Relaxed structures from a DFT study of Ni(CH3NC(CH3)NCH2) adsorbed on Ni(111)

They can include metastable forms and reference structures, such as a clean host or a free molecule. Learned potentials proposed many of the starting structures, and made any amorphous part.

A slab (C4H8N2Ni65, net moment 39.6 μB), relaxed in rev-vdW-DF2 with the first 32 atoms held:
79
Lattice="9.8909 0 0 -4.9455 8.5658 0 0 0 25" pbc="T T F"
Ni 0 0 6
Ni 2.473 0 6
Ni 4.946 0 6
Ni 7.418 0 6
Ni -1.236 2.141 6
Ni 1.236 2.141 6
Ni 3.709 2.141 6
Ni 6.182 2.141 6
Ni -2.473 4.283 6
Ni 0 4.283 6
Ni 2.473 4.283 6
Ni 4.946 4.283 6
Ni -3.709 6.424 6
Ni -1.236 6.424 6
Ni 1.236 6.424 6
Ni 3.709 6.424 6
Ni 0 1.428 8.019
Ni 2.473 1.428 8.019
Ni 4.946 1.428 8.019
Ni 7.418 1.428 8.019
Ni -1.236 3.569 8.019
Ni 1.236 3.569 8.019
Ni 3.709 3.569 8.019
Ni 6.182 3.569 8.019
Ni -2.473 5.71 8.019
Ni 0 5.71 8.019
Ni 2.473 5.71 8.019
Ni 4.946 5.71 8.019
Ni -3.709 7.852 8.019
Ni -1.236 7.852 8.019
Ni 1.236 7.852 8.019
Ni 3.709 7.852 8.019
Ni 1.246 0.704 10.022
Ni 3.711 0.705 10.024
Ni 6.18 0.712 10.027
Ni 8.666 0.711 10.028
Ni 0.006 2.857 10.018
Ni 2.479 2.869 10.037
Ni 4.946 2.856 10.023
Ni 7.422 2.856 10.028
Ni -1.226 4.998 10.026
Ni 6.181 4.998 10.027
Ni -2.467 7.129 10.017
Ni 2.476 7.131 10.041
Ni 1.252 4.993 10.056
Ni 3.703 4.994 10.058
Ni 0.018 7.128 10.051
Ni 4.936 7.128 10.054
Ni 0.017 0.013 12.045
Ni 4.95 0.002 12.044
Ni 7.423 0.051 12.005
Ni 1.201 2.134 11.999
Ni 3.754 2.126 12.016
Ni 6.197 2.15 12.026
Ni -1.24 2.151 12.025
Ni -2.467 4.292 12.03
Ni -0.03 4.28 12.011
Ni 4.986 4.277 12.014
Ni -3.695 6.429 12.025
Ni -1.23 6.428 12.024
Ni -2.464 8.546 12.05
Ni 1.268 6.441 12.11
Ni 3.709 6.463 12.101
Ni 2.479 4.212 12.166
Ni 2.449 1.541 13.81
C 2.454 6.062 13.751
N 2.462 4.657 13.975
H 3.434 6.563 14.017
H 1.644 6.633 14.257
N 2.342 2.715 15.244
C 2.357 4.051 15.157
H 2.452 5.941 16.204
H 2.151 1.004 16.43
C 2.26 4.883 16.41
C 2.2 2.094 16.558
H 1.256 4.793 16.853
H 1.277 2.411 17.073
H 3.059 2.312 17.218
H 2.982 4.539 17.164

A slab (C4H8N2Ni65, net moment 39.5 μB), relaxed in rev-vdW-DF2 with the first 32 atoms held:
79
Lattice="9.8909 0 0 -4.9455 8.5658 0 0 0 25" pbc="T T F"
Ni 0 0 6
Ni 2.473 0 6
Ni 4.946 0 6
Ni 7.418 0 6
Ni -1.236 2.141 6
Ni 1.236 2.141 6
Ni 3.709 2.141 6
Ni 6.182 2.141 6
Ni -2.473 4.283 6
Ni 0 4.283 6
Ni 2.473 4.283 6
Ni 4.946 4.283 6
Ni -3.709 6.424 6
Ni -1.236 6.424 6
Ni 1.236 6.424 6
Ni 3.709 6.424 6
Ni 0 1.428 8.019
Ni 2.473 1.428 8.019
Ni 4.946 1.428 8.019
Ni 7.418 1.428 8.019
Ni -1.236 3.569 8.019
Ni 1.236 3.569 8.019
Ni 3.709 3.569 8.019
Ni 6.182 3.569 8.019
Ni -2.473 5.71 8.019
Ni 0 5.71 8.019
Ni 2.473 5.71 8.019
Ni 4.946 5.71 8.019
Ni -3.709 7.852 8.019
Ni -1.236 7.852 8.019
Ni 1.236 7.852 8.019
Ni 3.709 7.852 8.019
Ni 1.236 0.722 10.016
Ni 3.717 0.718 10.022
Ni 6.187 0.708 10.026
Ni 8.658 0.71 10.023
Ni 7.428 2.843 10.005
Ni 2.483 2.863 10.035
Ni 4.956 2.866 10.044
Ni -1.222 5.014 10.043
Ni 1.251 4.991 10.04
Ni 6.185 4.998 10.019
Ni -2.46 7.136 10.038
Ni 4.946 7.138 10.018
Ni 0.004 2.885 10.056
Ni 3.72 4.987 10.054
Ni -0.003 7.123 10.067
Ni 2.463 7.12 10.051
Ni -0.002 0.012 12.023
Ni 2.467 0.044 11.997
Ni 4.962 0.03 12.013
Ni 1.254 2.128 12.009
Ni 3.743 2.147 12.027
Ni 6.204 2.126 12.036
Ni 8.667 2.114 12.02
Ni 7.452 4.198 11.95
Ni 3.729 6.438 12.022
Ni 6.143 6.469 12.006
Ni 2.477 8.56 12.031
Ni 0.008 4.286 12.108
Ni 2.548 4.253 12.127
Ni 5.017 4.3 12.109
Ni 1.249 6.41 12.092
Ni -1.279 6.496 12.159
N 0.667 5.133 13.71
Ni -2.763 5.402 13.799
C 1.95 4.504 13.96
N -1.184 6.441 14.247
H 1.844 3.521 14.447
H 2.672 5.147 14.485
C 0.023 5.911 14.597
H -2.554 8.002 14.569
C -1.63 7.617 15.025
H -0.876 8.422 14.986
H 1.239 7.189 15.821
C 0.667 6.249 15.908
H -1.841 7.364 16.077
H 1.364 5.459 16.21
H -0.081 6.385 16.698

A slab (C4H8N2Ni65, net moment 39.9 μB), relaxed in rev-vdW-DF2 with the first 32 atoms held:
79
Lattice="9.8909 0 0 -4.9455 8.5658 0 0 0 25" pbc="T T F"
Ni 0 0 6
Ni 2.473 0 6
Ni 4.946 0 6
Ni 7.418 0 6
Ni -1.236 2.141 6
Ni 1.236 2.141 6
Ni 3.709 2.141 6
Ni 6.182 2.141 6
Ni -2.473 4.283 6
Ni 0 4.283 6
Ni 2.473 4.283 6
Ni 4.946 4.283 6
Ni -3.709 6.424 6
Ni -1.236 6.424 6
Ni 1.236 6.424 6
Ni 3.709 6.424 6
Ni 0 1.428 8.019
Ni 2.473 1.428 8.019
Ni 4.946 1.428 8.019
Ni 7.418 1.428 8.019
Ni -1.236 3.569 8.019
Ni 1.236 3.569 8.019
Ni 3.709 3.569 8.019
Ni 6.182 3.569 8.019
Ni -2.473 5.71 8.019
Ni 0 5.71 8.019
Ni 2.473 5.71 8.019
Ni 4.946 5.71 8.019
Ni -3.709 7.852 8.019
Ni -1.236 7.852 8.019
Ni 1.236 7.852 8.019
Ni 3.709 7.852 8.019
Ni 3.708 0.712 10.044
Ni 6.198 0.715 10.011
Ni 8.667 0.713 10.027
Ni 2.475 2.844 10.044
Ni 0.009 2.854 10.033
Ni 7.42 2.854 10.023
Ni -1.237 4.992 10.026
Ni 1.238 4.987 10.029
Ni 3.714 4.988 10.03
Ni 6.185 4.996 10.033
Ni 0.005 7.123 10.004
Ni 2.48 7.133 10.03
Ni 4.955 7.136 10.032
Ni 1.256 0.712 10.056
Ni 4.928 2.838 10.064
Ni -2.471 7.166 10.069
Ni 0.075 8.554 11.948
Ni 6.202 2.136 12.02
Ni 8.649 2.137 12.021
Ni -0.005 4.285 12.043
Ni 2.484 4.292 12.014
Ni 4.949 4.271 12.037
Ni 7.411 4.264 12.032
Ni -1.262 6.367 12.014
Ni 1.274 6.39 12.04
Ni 3.724 6.412 12.035
Ni 6.178 6.413 12.037
Ni 4.947 8.546 12.016
Ni 2.5 8.554 12.029
Ni 3.712 2.115 12.142
Ni 1.195 2.159 12.089
Ni -2.403 8.535 12.213
N 2.926 1.137 13.758
Ni -0.082 7.199 13.783
C 1.679 1.865 13.932
H 0.911 1.238 14.415
H 1.768 2.837 14.442
C 3.861 1.123 14.775
N 4.656 0.084 14.94
H 3.51 3.204 15.23
H 6.489 0.912 15.644
C 3.96 2.317 15.689
C 5.736 0.157 15.929
H 5.012 2.548 15.899
H 1.297 7.749 15.971
H 3.458 2.126 16.652
H 5.355 0.387 16.937

A slab (C4H8N2Ni65, net moment 39.5 μB), relaxed in rev-vdW-DF2 with the first 32 atoms held:
79
Lattice="9.8909 0 0 -4.9455 8.5658 0 0 0 25" pbc="T T F"
Ni 0 0 6
Ni 2.473 0 6
Ni 4.946 0 6
Ni 7.418 0 6
Ni -1.236 2.141 6
Ni 1.236 2.141 6
Ni 3.709 2.141 6
Ni 6.182 2.141 6
Ni -2.473 4.283 6
Ni 0 4.283 6
Ni 2.473 4.283 6
Ni 4.946 4.283 6
Ni -3.709 6.424 6
Ni -1.236 6.424 6
Ni 1.236 6.424 6
Ni 3.709 6.424 6
Ni 0 1.428 8.019
Ni 2.473 1.428 8.019
Ni 4.946 1.428 8.019
Ni 7.418 1.428 8.019
Ni -1.236 3.569 8.019
Ni 1.236 3.569 8.019
Ni 3.709 3.569 8.019
Ni 6.182 3.569 8.019
Ni -2.473 5.71 8.019
Ni 0 5.71 8.019
Ni 2.473 5.71 8.019
Ni 4.946 5.71 8.019
Ni -3.709 7.852 8.019
Ni -1.236 7.852 8.019
Ni 1.236 7.852 8.019
Ni 3.709 7.852 8.019
Ni 1.243 0.71 10.031
Ni 6.175 0.704 10.035
Ni 8.657 0.715 10.031
Ni 4.938 2.846 10.031
Ni 0.017 2.852 10.028
Ni 7.433 2.859 10.005
Ni -1.226 5 10.021
Ni 1.243 4.993 10.032
Ni 3.707 4.997 10.019
Ni 6.189 4.992 10.029
Ni -2.472 7.139 10.035
Ni 2.474 7.135 10.027
Ni 4.954 7.134 10.035
Ni 3.71 0.714 10.055
Ni 2.506 2.837 10.077
Ni 0 7.159 10.06
Ni -1.216 2.14 12.032
Ni 1.227 2.141 12.019
Ni 6.25 2.139 11.954
Ni -2.448 4.29 12.044
Ni 0.008 4.281 12.03
Ni 2.47 4.285 12.034
Ni 4.91 4.307 12.007
Ni -1.237 6.394 12.013
Ni 1.239 6.419 12.034
Ni 3.698 6.424 12.031
Ni 2.484 8.548 12.019
Ni 4.931 8.557 12.026
Ni 4.943 0 12.14
Ni 6.172 6.393 12.053
Ni -2.528 8.526 12.088
Ni 3.755 2.139 12.208
N 4.166 0.975 13.752
Ni 6.078 3.504 13.794
C 2.924 0.242 13.928
H 2.155 0.862 14.419
H -1.926 7.833 14.43
C 5.104 0.995 14.768
N 5.888 2.041 14.935
H -0.187 7.478 15.223
H 7.733 1.223 15.619
C 0.273 8.363 15.675
C 6.976 1.969 15.917
H 1.33 8.13 15.86
H 7.474 2.947 15.964
H -0.207 8.552 16.65
H 6.604 1.726 16.925
